Relaxed surfaces of Zr10Al3Sb3 (P-62m)

Miller indices refer to the conventional cell with roughly a = 8.3 Å, c = 5.7 Å. A slab's termination, or an adsorbate's site, needn't be the most stable one. Unless it was free, the lattice is the bulk crystal's, which may come from another functional.

A (10-10) slab (6 Al, 6 Sb and 20 Zr atoms), relaxed in PBEsol:
32
Lattice="5.6429 0 0 0 8.3035 0 0 0 27.8992" pbc="T T F"
Sb 2.821 5.734 7.403
Al 0 2.488 7.608
Zr 1.385 8.279 7.98
Zr 4.257 8.279 7.98
Zr 0 5.214 8.646
Zr 2.821 3.164 8.665
Zr 2.821 6.182 10.332
Sb 2.821 0.864 10.359
Zr 0 2.127 10.375
Al 0 7.409 10.361
Zr 2.821 3.144 12.11
Zr 0 5.185 12.121
Zr 1.376 0.009 12.757
Zr 4.267 0.009 12.757
Al 0 2.542 13.168
Sb 2.821 5.799 13.184
Sb 2.821 1.648 14.715
Al 0 6.693 14.731
Zr 1.376 4.161 15.142
Zr 4.267 4.161 15.142
Zr 0 1.033 15.778
Zr 2.821 7.295 15.789
Al 0 3.257 17.538
Sb 2.821 5.016 17.54
Zr 0 6.278 17.524
Zr 2.821 2.03 17.567
Zr 2.821 7.315 19.234
Zr 0 1.063 19.253
Zr 1.385 4.128 19.919
Zr 4.257 4.128 19.919
Al 0 6.64 20.291
Sb 2.821 1.582 20.496

A (11-22) slab (15 Al, 15 Sb and 50 Zr atoms), relaxed in PBEsol with the first 22 atoms held:
80
Lattice="10.0394 0 0 0 14.3821 0 0 0 25.6739" pbc="T T F"
Zr 0.591 5.405 11.075
Zr 0.591 8.977 11.075
Sb 5.466 7.191 11.173
Al 9.023 0 12.167
Zr 3.922 1.75 12.222
Zr 3.922 12.632 12.222
Al 8.438 4.386 12.565
Al 8.438 9.997 12.565
Zr 0.509 2.397 12.789
Zr 8.071 7.191 12.814
Zr 0.509 11.985 12.789
Zr 5.572 4.794 12.853
Zr 2.995 7.191 12.852
Zr 5.572 9.588 12.853
Sb 2.687 4.337 13.062
Sb 2.687 10.045 13.062
Zr 7.196 1.786 13.408
Zr 7.196 12.596 13.408
Sb 2.032 0 13.507
Al 5.589 7.191 14.501
Zr 0.488 5.441 14.556
Zr 0.488 8.941 14.556
Al 5.867 0 7.606
Zr 0.98 1.743 7.918
Al 5.095 4.36 7.85
Al 5.095 10.022 7.85
Zr 0.98 12.639 7.918
Zr 7.193 2.518 8.103
Zr 7.193 11.864 8.103
Sb 9.489 4.333 8.155
Zr 2.298 4.825 8.165
Zr 2.298 9.557 8.165
Sb 9.489 10.049 8.155
Zr 4.832 7.191 8.33
Sb 8.724 0 8.511
Zr 9.789 7.191 8.67
Zr 4.041 1.756 8.905
Zr 4.041 12.626 8.905
Al 2.384 7.191 9.81
Zr 7.363 5.436 9.863
Zr 7.363 8.946 9.863
Al 1.856 2.847 10.299
Al 1.856 11.535 10.299
Zr 1.469 0 10.411
Zr 9.023 2.34 10.423
Zr 3.948 4.798 10.442
Zr 3.948 9.584 10.442
Zr 9.023 12.043 10.423
Zr 6.406 0 10.5
Sb 6.153 2.858 10.767
Sb 6.153 11.524 10.767
Al 5.024 2.796 14.933
Al 5.024 11.586 14.933
Zr 4.711 0 15.147
Zr 9.591 0 15.23
Zr 2.167 2.368 15.244
Zr 7.129 4.848 15.158
Zr 7.129 9.534 15.158
Zr 2.167 12.015 15.244
Sb 9.282 2.891 15.301
Sb 9.282 11.491 15.301
Zr 3.834 5.351 15.729
Zr 3.834 9.031 15.729
Sb 8.732 7.191 16.049
Zr 7.133 1.809 16.829
Zr 7.133 12.574 16.829
Al 2.208 0 16.857
Zr 1.551 7.191 16.878
Zr 6.08 7.191 17.249
Al 1.606 4.336 17.3
Al 1.606 10.046 17.3
Zr 3.8 2.342 17.575
Zr 8.825 4.664 17.559
Zr 8.825 9.718 17.559
Zr 3.8 12.04 17.575
Zr 0.258 1.825 17.775
Zr 0.258 12.557 17.775
Sb 5.899 4.354 17.875
Sb 5.899 10.028 17.875
Sb 5.363 0 18.174

A (21-31) slab (15 Al, 15 Sb and 50 Zr atoms), relaxed in PBEsol with the first 24 atoms held:
80
Lattice="10.0394 0 0 2.9095 13.7059 0 0 0 26.5407" pbc="T T F"
Zr 10.549 8.184 11.221
Zr 2.422 0.585 11.41
Sb 7.483 4.383 11.695
Zr 8.744 13.469 11.663
Al 10.532 5.523 12.397
Zr 12.178 10.224 12.479
Zr 5.49 9.377 12.674
Zr 7.377 1.695 12.854
Sb 10.262 1.278 13.133
Sb 6.566 12.219 13.171
Zr 2.319 3.529 13.267
Zr 3.086 6.927 13.263
Zr 8.049 6.959 13.283
Zr 8.765 10.368 13.327
Al 4.511 1.726 13.353
Al 10.855 12.616 13.474
Zr 3.681 12.157 13.67
Zr 5.593 4.558 13.859
Zr 9.006 3.736 14.112
Sb 10.655 8.356 14.143
Al 3.664 9.496 14.846
Zr 2.4 0.492 14.928
Zr 8.662 13.35 15.123
Zr 10.549 5.668 15.303
Zr 6.026 1.954 7.604
Al 7.231 11.526 7.595
Zr 9.22 1.447 8.106
Zr 4.06 7.047 8.073
Sb 6.967 7.181 8.129
Sb 10.263 4.256 8.158
Zr 9.851 12.814 8.431
Al 4.454 4.301 8.497
Al 11.304 7.609 8.498
Zr 8.984 9.421 8.54
Zr 4.502 12.759 8.591
Zr 7.323 4.207 8.725
Zr 2.264 2.356 8.882
Zr 5.491 9.583 9.017
Zr 2.263 10.39 8.983
Sb 4.276 0.295 9.153
Al 7.359 1.588 10.037
Zr 9.032 6.233 9.959
Zr 2.284 5.396 10.16
Zr 7.114 11.372 10.434
Sb 3.412 8.231 10.678
Sb 10.063 11.064 10.701
Zr 9.934 2.994 10.843
Zr 5.557 6.332 10.779
Zr 12.169 13.3 10.765
Zr 4.845 2.894 10.864
Al 4.262 11.413 10.941
Al 7.618 8.586 10.982
Sb 6.796 2.502 15.614
Sb 3.494 5.362 15.633
Zr 6.295 10.95 15.73
Zr 11.268 10.898 15.663
Zr 8.946 0.602 15.817
Al 7.672 5.717 15.844
Al 1.046 2.855 15.879
Zr 5.607 7.651 15.889
Zr 3.919 2.499 16.104
Zr 8.8 8.531 16.361
Sb 3.743 12.286 16.523
Zr 2.095 7.735 16.663
Al 6.853 13.602 17.302
Zr 8.899 3.575 17.455
Zr 5.601 4.377 17.552
Zr 9.025 11.746 17.648
Zr 3.861 9.653 17.813
Zr 1.361 1.145 18.037
Zr 2.136 4.459 18.048
Zr 6.499 1.111 18.096
Sb 9.926 6.362 18.176
Al 4.149 6.671 18.318
Sb 6.836 9.602 18.268
Al 10.986 9.8 18.266
Zr 7.066 6.751 18.468
Zr 11.838 12.509 18.562
Zr 5.26 11.992 18.904
Sb 3.933 2.341 19.091

A (10-12) slab (12 Al, 12 Sb and 40 Zr atoms), relaxed in PBEsol:
64
Lattice="8.3035 0 0 0 15.4495 0 0 0 24.9644" pbc="T T F"
Sb 2.477 12.402 7.612
Al 1.653 4.592 7.746
Zr 8.064 6.713 8.096
Zr 4.349 14.528 8.088
Sb 7.398 9.623 8.286
Al 5.074 1.917 8.439
Zr 7.489 3.521 8.453
Zr 4.921 11.15 8.521
Zr 2.041 2.036 8.78
Zr 2.039 9.82 8.789
Zr 4.392 4.613 8.859
Zr 8.144 12.418 8.872
Sb 2.517 6.953 9.147
Zr 7.232 0.248 9.362
Zr 5.186 8.08 9.363
Al 1.637 14.716 9.399
Al 5.755 13.35 10.205
Sb 6.667 5.722 10.349
Zr 4.109 0.283 10.609
Zr 3.11 12.444 10.638
Zr 1.036 4.733 10.66
Zr 0.117 8.039 10.703
Zr 6.299 3.026 11.215
Sb 3.348 3.083 11.184
Zr 6.268 10.725 11.202
Al 0.881 10.805 11.201
Zr 0.004 13.542 11.53
Zr 4.05 5.904 11.583
Zr 3.211 9.206 11.627
Zr 0.95 1.518 11.716
Al 5.821 8.097 12.165
Sb 6.607 0.36 12.255
Sb 2.455 14.578 12.709
Al 1.67 6.841 12.799
Zr 5.101 13.42 13.248
Zr 7.363 5.733 13.337
Zr 4.156 1.396 13.435
Zr 8.202 9.034 13.382
Zr 2.147 11.912 13.749
Al 5.033 4.133 13.764
Zr 2.116 4.213 13.763
Sb 7.5 11.856 13.78
Zr 7.262 2.494 14.326
Zr 4.269 6.9 14.262
Zr 5.188 10.205 14.305
Zr 8.26 14.655 14.355
Sb 2.515 9.217 14.615
Al 1.603 1.589 14.759
Al 5.789 0.223 15.566
Zr 1.035 6.859 15.601
Zr 3.081 14.69 15.602
Sb 6.669 7.986 15.817
Zr 3.993 2.521 16.092
Zr 0.24 10.326 16.105
Zr 6.191 5.119 16.175
Zr 6.193 12.902 16.185
Zr 0.77 3.788 16.444
Zr 3.338 11.417 16.512
Al 0.923 13.021 16.526
Sb 3.246 5.315 16.678
Zr 0.197 0.41 16.876
Zr 3.912 8.226 16.869
Al 5.805 10.347 17.218
Sb 6.629 2.536 17.352

A (11-21) slab (12 Al, 12 Sb and 40 Zr atoms), relaxed in PBEsol with the first 23 atoms held:
64
Lattice="10.0394 0 0 -0.2622 10.036 0 0 0 28.0543" pbc="T T F"
Zr 9.954 2.42 12.026
Zr 2.16 10.013 12.026
Zr 4.878 2.447 12.053
Zr 2.319 4.94 12.053
Zr 9.006 5.809 12.07
Zr 5.572 9.155 12.07
Zr 5.593 5.741 12.928
Sb 7.483 3.591 13.228
Sb 3.395 7.575 13.228
Al 7.683 7.886 13.618
Zr 7.377 0.702 13.697
Zr 0.509 7.393 13.697
Sb 0.223 0.229 13.866
Al 4.511 0.61 14.188
Al 0.492 4.526 14.188
Zr 2.319 2.38 14.545
Zr 9.006 2.374 15.414
Zr 5.593 3.233 15.37
Zr 3.086 5.676 15.37
Zr 8.049 5.703 15.397
Zr 5.49 8.196 15.397
Zr 2.138 9.065 15.414
Zr 8.765 8.997 16.272
Al 8.102 4.245 7.64
Al 4.032 8.21 7.64
Zr 5.927 6.084 8.059
Zr 5.975 2.462 8.587
Zr 2.305 6.037 8.587
Zr 9.044 6.908 8.763
Zr 6.67 9.221 8.763
Zr 9.132 1.628 8.907
Zr 1.389 9.172 8.907
Sb 4.329 0.308 9.761
Sb 0.195 4.336 9.761
Zr 2.339 2.401 10.042
Al 4.418 4.535 10.076
Zr 7.329 4.14 10.368
Zr 3.947 7.435 10.368
Sb 6.881 7.063 10.62
Al 7.314 1.28 10.871
Al 1.088 7.345 10.871
Zr 8.991 9.229 11.125
Sb 6.819 0.807 16.566
Sb 0.629 6.838 16.566
Al 1.06 1.088 16.94
Zr 3.938 0.637 17.065
Zr 0.534 3.953 17.065
Sb 3.474 3.566 17.267
Al 7.671 3.854 17.549
Al 3.652 7.77 17.549
Zr 5.595 5.743 17.974
Zr 8.912 1.433 18.635
Zr 8.743 6.449 18.638
Zr 1.2 8.947 18.635
Zr 6.219 8.908 18.638
Zr 5.594 2.196 18.866
Zr 2.049 5.65 18.866
Zr 2.105 2.161 19.426
Sb 9.907 3.964 20.001
Sb 3.704 10.008 20.001
Al 4.139 4.249 20.17
Zr 7.069 4.2 20.352
Zr 4.014 7.176 20.352
Sb 6.817 6.998 20.674

A (10-11) slab (18 Al, 18 Sb and 60 Zr atoms), relaxed in PBEsol:
96
Lattice="8.3035 0 0 0 18.2815 0 0 0 28.3178" pbc="T T F"
Al 5.086 18.151 7.562
Zr 4.16 15.484 7.841
Zr 2.213 18.213 7.848
Sb 6.587 4.054 8.021
Zr 0.45 5.926 7.989
Sb 2.49 13.104 8.01
Zr 3.088 7.673 8.934
Zr 7.265 16.902 8.854
Zr 0.82 3.121 9.135
Zr 3.934 4.563 9.126
Zr 4.943 12.196 9.144
Al 5.887 6.762 9.153
Zr 8.197 13.553 9.233
Al 1.635 15.921 9.215
Sb 7.42 10.777 9.529
Zr 6.285 1.699 9.714
Sb 3.346 1.817 9.768
Zr 2.097 10.879 9.833
Zr 0.058 8.015 9.986
Zr 4.116 17.205 10.071
Al 5.733 14.769 10.157
Al 1.653 5.651 10.394
Zr 1.022 0.338 10.766
Zr 5.141 9.444 10.776
Zr 7.336 4.871 10.925
Zr 3.096 14.003 10.911
Zr 4.194 6.212 11.517
Zr 8.278 15.344 11.486
Sb 2.495 8.637 11.607
Sb 6.647 17.823 11.574
Al 5.02 3.462 11.832
Al 0.871 12.617 11.884
Zr 6.238 12.566 11.932
Zr 2.056 3.454 12.062
Zr 8.289 9.885 12.288
Zr 4.113 0.734 12.359
Sb 6.687 7.466 12.386
Sb 2.486 16.595 12.415
Zr 7.297 2.135 12.991
Zr 3.159 11.276 13.004
Zr 5.158 15.714 13.063
Zr 1.002 6.593 13.163
Al 1.617 1.231 13.71
Al 5.792 10.38 13.685
Zr 4.191 8 13.861
Zr 0.008 17.113 13.854
Sb 7.462 14.343 14.126
Sb 3.31 5.248 14.192
Zr 6.278 5.242 14.155
Zr 2.126 14.35 14.163
Zr 4.16 2.478 14.463
Zr 0.039 11.591 14.457
Al 5.769 0.079 14.608
Al 1.64 9.212 14.633
Zr 5.154 12.998 15.155
Zr 1.006 3.878 15.255
Zr 7.311 8.315 15.314
Zr 3.145 17.456 15.327
Sb 6.637 2.997 15.903
Sb 2.535 12.125 15.932
Zr 8.265 0.576 15.959
Zr 4.137 9.707 16.03
Zr 6.207 16.137 16.256
Zr 2.086 7.025 16.386
Al 5.023 6.975 16.434
Al 0.868 16.129 16.486
Sb 2.495 1.768 16.744
Sb 6.647 10.955 16.71
Zr 4.126 4.247 16.831
Zr 0.043 13.379 16.8
Zr 7.248 5.588 17.407
Zr 3.185 14.721 17.393
Zr 0.99 10.147 17.542
Zr 5.174 0.972 17.551
Al 5.805 13.941 17.924
Zr 8.268 2.386 18.247
Al 1.581 4.822 18.161
Zr 4.21 11.577 18.332
Zr 6.249 8.712 18.485
Sb 7.498 17.774 18.55
Zr 2.133 17.892 18.604
Sb 3.268 8.814 18.788
Al 5.787 3.67 19.103
Zr 4.046 6.038 19.085
Zr 0.791 7.395 19.173
Al 1.735 12.829 19.165
Zr 8.086 15.028 19.191
Zr 4.972 16.47 19.183
Zr 7.24 11.918 19.384
Zr 3.113 2.689 19.464
Sb 6.641 6.488 20.308
Zr 4.601 13.665 20.329
Sb 2.435 15.537 20.297
Zr 6.364 1.379 20.47
Zr 0.008 4.107 20.476
Al 0.934 1.44 20.756

A (0001) slab (6 Al, 6 Sb and 20 Zr atoms), relaxed in PBEsol with the first 16 atoms held:
32
Lattice="8.3035 0 0 -4.1518 7.1911 0 0 0 24.8367" pbc="T T F"
Zr 2.063 0 10.321
Al 5.064 0 10.321
Zr -1.031 1.786 10.321
Al 1.62 2.805 10.321
Al -2.532 4.386 10.321
Zr 3.12 5.405 10.321
Zr 4.152 2.397 11.694
Zr 0 4.794 11.694
Sb 3.296 0 13.143
Zr 6.282 0 13.143
Zr 1.011 1.75 13.143
Sb -1.648 2.854 13.143
Sb 2.504 4.337 13.143
Zr -3.141 5.441 13.143
Zr 4.152 2.397 14.592
Zr 0 4.794 14.592
Sb 3.278 0 7.398
Sb -1.639 2.839 7.398
Sb 2.513 4.352 7.398
Zr 6.37 0 7.78
Zr 0.967 1.674 7.78
Zr -3.185 5.517 7.78
Zr 4.152 2.397 8.785
Zr 0 4.794 8.785
Zr 2.091 0 15.823
Zr -1.045 1.811 15.823
Zr 3.106 5.38 15.823
Al 5.039 0 16.026
Al 1.633 2.828 16.026
Al -2.519 4.363 16.026
Zr 4.152 2.397 17.29
Zr 0 4.794 17.29

A (11-22) slab (15 Al, 15 Sb and 50 Zr atoms), relaxed in PBEsol with the first 29 atoms held:
80
Lattice="10.0394 0 0 0 14.3821 0 0 0 26.5694" pbc="T T F"
Al 8.438 4.386 11.225
Al 8.438 9.997 11.225
Zr 0.509 2.397 11.45
Zr 0.509 11.985 11.45
Zr 5.572 4.794 11.513
Zr 2.995 7.191 11.512
Zr 8.071 7.191 11.474
Zr 5.572 9.588 11.513
Sb 2.687 4.337 11.722
Sb 2.687 10.045 11.722
Zr 7.196 1.786 12.069
Zr 7.196 12.596 12.069
Sb 2.032 0 12.167
Zr 0.488 5.441 13.216
Al 5.589 7.191 13.161
Zr 0.488 8.941 13.216
Al 5.004 2.805 13.559
Al 5.004 11.577 13.559
Zr 4.637 0 13.808
Zr 9.601 0 13.846
Zr 2.138 2.397 13.847
Zr 7.115 4.794 13.783
Zr 7.115 9.588 13.783
Zr 2.138 11.985 13.847
Sb 9.292 2.854 14.056
Sb 9.292 11.528 14.056
Zr 3.763 5.405 14.402
Zr 3.763 8.977 14.402
Sb 8.637 7.191 14.501
Sb 8.942 0 7.819
Al 2.395 7.191 8.573
Zr 7.615 5.524 8.852
Zr 7.615 8.858 8.852
Al 1.81 2.896 8.973
Al 1.81 11.486 8.973
Zr 8.97 2.543 9.064
Zr 3.868 4.791 9.089
Zr 3.868 9.591 9.089
Zr 8.97 11.839 9.064
Sb 6.101 2.898 9.226
Sb 6.101 11.484 9.226
Zr 1.441 0 9.313
Zr 6.421 0 9.449
Sb 5.399 7.191 9.731
Zr 0.588 5.46 9.882
Zr 0.588 8.922 9.882
Al 8.99 0 10.744
Zr 3.95 1.761 10.855
Zr 3.95 12.622 10.855
Al 2.122 0 15.418
Zr 7.09 1.705 15.513
Zr 7.09 12.677 15.513
Al 1.586 4.401 15.896
Al 1.586 9.981 15.896
Zr 3.686 2.33 16.153
Zr 8.767 4.805 16.248
Zr 1.274 7.191 16.184
Zr 6.138 7.191 16.222
Zr 8.767 9.577 16.248
Zr 3.686 12.052 16.153
Sb 5.838 4.288 16.285
Sb 5.838 10.094 16.285
Zr 0.414 1.854 16.706
Zr 0.414 12.528 16.706
Sb 5.307 0 17.104
Zr 8.199 0 17.824
Zr 3.665 5.456 17.75
Al 8.752 7.191 17.809
Zr 3.665 8.926 17.75
Zr 2.608 0 18.218
Al 8.255 2.873 18.326
Al 8.255 11.509 18.326
Zr 5.392 2.566 18.543
Zr 0.467 5.037 18.48
Zr 0.467 9.345 18.48
Zr 5.392 11.816 18.543
Zr 6.836 5.384 18.758
Zr 6.836 8.998 18.758
Sb 2.454 2.885 18.86
Sb 2.454 11.498 18.86

A (21-32) slab (18 Al, 18 Sb and 60 Zr atoms), relaxed in PBEsol with the first 38 atoms held:
96
Lattice="10.0394 0 0 3.6961 17.1457 0 0 0 26.9199" pbc="T T F"
Zr 7.901 3.724 11.415
Sb 6.907 11.765 11.435
Zr 9.792 12.262 11.362
Zr 1.274 4.575 11.539
Sb 9.686 15.187 11.466
Zr 7.88 0.209 11.59
Al 2.619 12.076 11.826
Zr 3.782 6.971 12.015
Zr 8.858 6.991 12.047
Sb 10.079 1.948 12.243
Zr 11.417 9.437 12.533
Zr 4.811 13.742 12.521
Al 6.638 15.916 12.589
Zr 2.925 1.678 12.667
Al 5.79 2.178 12.686
Zr 4.73 10.286 12.72
Zr 6.359 4.959 13.319
Sb 3.473 4.462 13.393
Sb 6.252 7.885 13.423
Zr 8.163 13.567 13.372
Zr 8.142 10.052 13.548
Zr 11.576 14.418 13.496
Al 9.224 4.774 13.783
Zr 4.044 16.814 13.972
Zr 9.12 16.835 14.004
Sb 10.341 11.791 14.2
Zr 7.983 2.134 14.491
Zr 11.417 6.44 14.478
Al 3.204 8.614 14.547
Zr 3.187 11.522 14.624
Al 6.052 12.021 14.643
Zr 1.296 2.983 14.677
Zr 4.73 6.264 15.33
Zr 6.621 14.803 15.277
Sb 2.818 0.582 15.381
Sb 3.735 14.306 15.35
Zr 4.708 2.75 15.505
Zr 8.142 7.115 15.453
Zr 1.32 1.442 7.567
Zr 4.189 2.263 7.945
Al 5.684 9.662 8.072
Sb 6.907 16.543 8.216
Zr 6.673 4.628 8.397
Zr 2.154 4.481 8.502
Zr 7.764 7.722 8.692
Al 9.896 13.37 8.722
Zr 9.791 16.158 8.718
Zr 4.631 6.851 8.812
Zr 7.933 11.255 8.785
Al 12.65 16.919 8.815
Sb 6.784 1.837 9.274
Sb 9.42 5.399 9.327
Zr 9.641 2.513 9.431
Zr 11.371 11.025 9.374
Zr 4.686 12.001 9.67
Al 2.358 2.232 10.016
Zr 11.373 7.396 10.088
Zr 7.219 14.298 10.069
Sb 3.518 9.299 10.165
Zr 12.316 14.385 10.223
Zr 4.567 3.949 10.552
Al 9.28 9.438 10.598
Zr 4.856 16.731 10.558
Zr 4.529 0.473 10.715
Al 6.403 6.127 10.727
Zr 6.38 8.982 10.739
Zr 10.64 9.465 15.844
Al 9.51 14.632 15.759
Zr 5.584 9.522 15.896
Sb 6.936 4.49 16.138
Zr 11.643 16.404 16.29
Zr 8.24 12.072 16.378
Al 9.837 1.325 16.5
Al 2.642 4.71 16.465
Zr 9.826 4.265 16.609
Zr 11.617 12.841 16.671
Zr 3.105 7.437 17.335
Zr 4.983 12.559 17.295
Zr 5.016 16.115 17.328
Zr 8.451 16.902 17.348
Sb 3.014 10.369 17.419
Sb 10.246 7.134 17.527
Zr 8.063 9.226 17.563
Zr 7.304 2.173 17.796
Zr 2.229 2.304 17.819
Al 5.982 7.239 17.758
Zr 4.776 4.591 18.185
Sb 7.144 14.317 18.192
Al 10.107 11.11 18.256
Al 12.855 14.707 18.403
Zr 8.075 5.519 18.582
Zr 9.931 14.065 18.599
Zr 1.718 5.176 19.04
Zr 9.693 0.357 19.179
Sb 10.657 16.795 19.201
Sb 9.672 3.2 19.428

A (10-11) slab (9 Al, 9 Sb and 30 Zr atoms), relaxed in PBEsol with the first 19 atoms held:
48
Lattice="8.3035 0 0 4.1518 9.1407 0 0 0 27.9177" pbc="T T F"
Zr 4.152 6.216 11.539
Zr 2.063 3.484 11.939
Al 5.064 3.484 11.939
Zr 4.152 0.751 12.339
Sb 6.656 7.471 12.397
Zr 7.272 2.078 13.042
Zr 9.314 6.602 13.078
Al 1.62 1.276 13.671
Zr 4.152 8.006 13.819
Sb 3.296 5.225 14.159
Zr 6.282 5.225 14.159
Zr 4.152 2.445 14.499
Al 5.771 0.033 14.647
Zr 9.314 3.848 15.239
Zr 7.272 8.372 15.276
Sb 6.656 2.98 15.921
Zr 8.304 0.559 15.978
Al 5.064 6.967 16.379
Zr 10.366 6.967 16.379
Al 9.255 9.042 7.559
Zr 8.359 6.368 7.833
Zr 6.369 9.074 7.83
Sb 6.688 4 7.983
Zr 11.455 7.791 8.834
Zr 9.183 3.07 9.041
Zr 4.091 4.523 9.205
Al 5.826 6.814 9.254
Zr 6.334 1.734 9.745
Sb 3.381 1.793 9.724
Zr 8.299 8.077 10.066
Al 9.925 5.668 10.154
Zr 1.042 0.372 10.781
Zr 7.31 4.858 10.909
Sb 10.814 8.672 11.542
Sb 2.485 1.796 16.76
Zr 4.173 4.227 16.822
Zr 7.323 5.579 17.39
Zr 5.134 0.967 17.558
Al 9.929 4.761 17.975
Zr 8.325 2.401 18.338
Zr 6.263 8.669 18.473
Sb 11.589 8.751 18.732
Zr 3.938 5.955 19.1
Al 5.865 3.68 19.166
Zr 9.134 7.264 19.247
Zr 3.071 2.753 19.413
Zr 8.667 4.486 20.348
Sb 6.551 6.398 20.269

A (11-20) slab (9 Al, 9 Sb and 30 Zr atoms), relaxed in PBEsol with the first 19 atoms held:
48
Lattice="5.6429 0 0 0 14.3821 0 0 0 27.2801" pbc="T T F"
Zr 0 1.786 11.477
Zr 0 12.596 11.477
Sb 2.821 7.191 11.652
Zr 1.372 4.794 12.508
Zr 4.271 4.794 12.508
Zr 1.372 9.588 12.508
Zr 4.271 9.588 12.508
Al 0 7.191 13.42
Zr 2.821 1.75 13.519
Zr 2.821 12.632 13.519
Al 0 2.805 14.128
Al 0 11.577 14.128
Zr 0 0 14.571
Zr 2.821 7.191 14.638
Sb 2.821 4.337 15.012
Sb 2.821 10.045 15.012
Zr 0 5.405 15.628
Zr 0 8.977 15.628
Sb 2.821 0 15.804
Sb 2.821 0 7.411
Zr 1.441 2.393 8.437
Zr 4.202 2.393 8.437
Zr 1.441 11.989 8.437
Zr 4.202 11.989 8.437
Al 0 0 9.304
Zr 2.821 5.38 9.454
Zr 2.821 9.002 9.454
Al 0 4.427 9.896
Al 0 9.955 9.896
Zr 2.821 0 10.475
Zr 0 7.191 10.569
Sb 2.821 2.838 10.915
Sb 2.821 11.544 10.915
Zr 1.376 2.399 16.708
Zr 4.267 2.399 16.708
Zr 1.376 11.983 16.708
Zr 4.267 11.983 16.708
Al 0 0 17.466
Zr 2.821 5.47 17.704
Zr 2.821 8.912 17.704
Zr 0 7.191 18.045
Al 0 4.393 18.295
Al 0 9.989 18.295
Zr 2.821 0 18.7
Sb 2.821 2.893 19.327
Sb 2.821 11.489 19.327
Zr 0 1.698 19.551
Zr 0 12.684 19.551

A (22-41) slab (18 Al, 18 Sb and 60 Zr atoms), relaxed in PBEsol with the first 38 atoms held:
96
Lattice="14.0113 0 0 6.6299 12.3434 0 0 0 26.5908" pbc="T T F"
Sb 17.861 7.356 11.298
Sb 14.932 12.255 11.298
Al 10.05 2.741 11.442
Zr 14.991 3.379 11.396
Al 7.171 7.557 11.442
Zr 10.07 11.608 11.396
Zr 11.962 5.114 11.845
Zr 10.165 8.118 11.845
Zr 8.479 5.071 11.858
Sb 5.841 3.493 12.041
Zr 5.651 0.586 12.344
Zr 3.19 4.701 12.344
Al 3.045 1.821 12.726
Zr 0.411 0.246 12.896
Zr 10.94 0.245 12.851
Zr 5.392 9.522 12.851
Sb 12.847 2.629 13.246
Sb 8.395 10.074 13.246
Zr 7.985 1.982 13.345
Zr 5.525 6.097 13.345
Al 14.595 5.459 13.39
Al 11.716 10.275 13.39
Zr 13.024 7.789 13.806
Zr 16.507 7.832 13.793
Zr 14.71 10.836 13.793
Sb 10.386 6.211 13.989
Zr 10.196 3.304 14.292
Zr 7.735 7.419 14.292
Al 7.59 4.539 14.675
Zr 4.956 2.964 14.844
Zr 15.485 2.963 14.799
Zr 9.937 12.24 14.799
Sb 6.31 0.448 15.194
Sb 3.381 5.347 15.194
Al 9.631 0.649 15.339
Zr 12.53 4.7 15.293
Al 5.129 8.177 15.339
Zr 10.07 8.815 15.293
Al 12.215 2.264 7.652
Zr 14.681 6.345 7.728
Al 7.774 9.69 7.652
Zr 12.537 9.93 7.728
Zr 15.118 2.594 8.084
Zr 9.439 12.091 8.084
Zr 20.153 12.052 8.117
Sb 17.431 10.424 8.15
Zr 17.167 7.449 8.413
Zr 14.686 11.599 8.413
Al 14.704 8.793 8.964
Zr 10.258 4.117 9.143
Zr 8.481 7.089 9.143
Zr 10.342 0.744 9.343
Sb 13.222 4.531 9.291
Zr 5.549 8.759 9.343
Sb 10.248 9.504 9.291
Al 5.506 0.046 9.373
Al 2.646 4.829 9.373
Zr 12.117 7.246 9.376
Zr 7.512 2.422 9.916
Zr 5.689 5.472 9.916
Zr 3.865 2.312 10.009
Sb 1.297 0.776 10.196
Zr 12.622 1.925 10.429
Zr 7.669 10.209 10.429
Al 19.049 11.391 10.738
Zr 14.879 6.77 10.896
Zr 13.005 9.905 10.896
Zr 16.498 9.866 11.001
Zr 12.634 1.306 15.777
Zr 7.129 10.512 15.777
Zr 17.769 10.626 15.851
Sb 15.113 9.038 15.977
Zr 14.754 6.128 16.206
Zr 12.38 10.098 16.206
Al 12.126 7.251 16.468
Zr 7.816 2.569 16.648
Zr 5.961 5.67 16.648
Zr 9.552 5.712 16.695
Zr 1.883 1.126 17.119
Sb 10.77 3.171 17.318
Al 14.281 3.495 17.285
Sb 7.89 7.988 17.318
Al 9.836 10.927 17.285
Zr 17.14 7.335 17.372
Zr 14.572 11.629 17.372
Zr 4.907 0.931 17.625
Zr 3.142 3.883 17.625
Sb 19.922 11.913 17.972
Zr 10.555 0.356 18.074
Zr 5.308 9.13 18.074
Zr 12.389 5.481 18.461
Zr 10.691 8.321 18.461
Zr 13.903 8.314 18.537
Al 16.535 9.888 18.487
Sb 15.293 5.718 19.118
Sb 12.273 10.767 19.118
